Relaxed structures: bilayer Ti2PSe2

The layers stand free in vacuum.

One layer alone (1 P, 2 Se and 2 Ti atoms), relaxed in r2SCAN+rVV10:
5
Lattice="3.5134 0 0 -1.7567 3.0427 0 0 0 29.16" pbc="T T F"
Se 1.757 1.014 16.096
Ti 0 0 17.651
P 0 2.028 19.069
Ti 1.757 1.014 20.488
Se 0 0 22.041
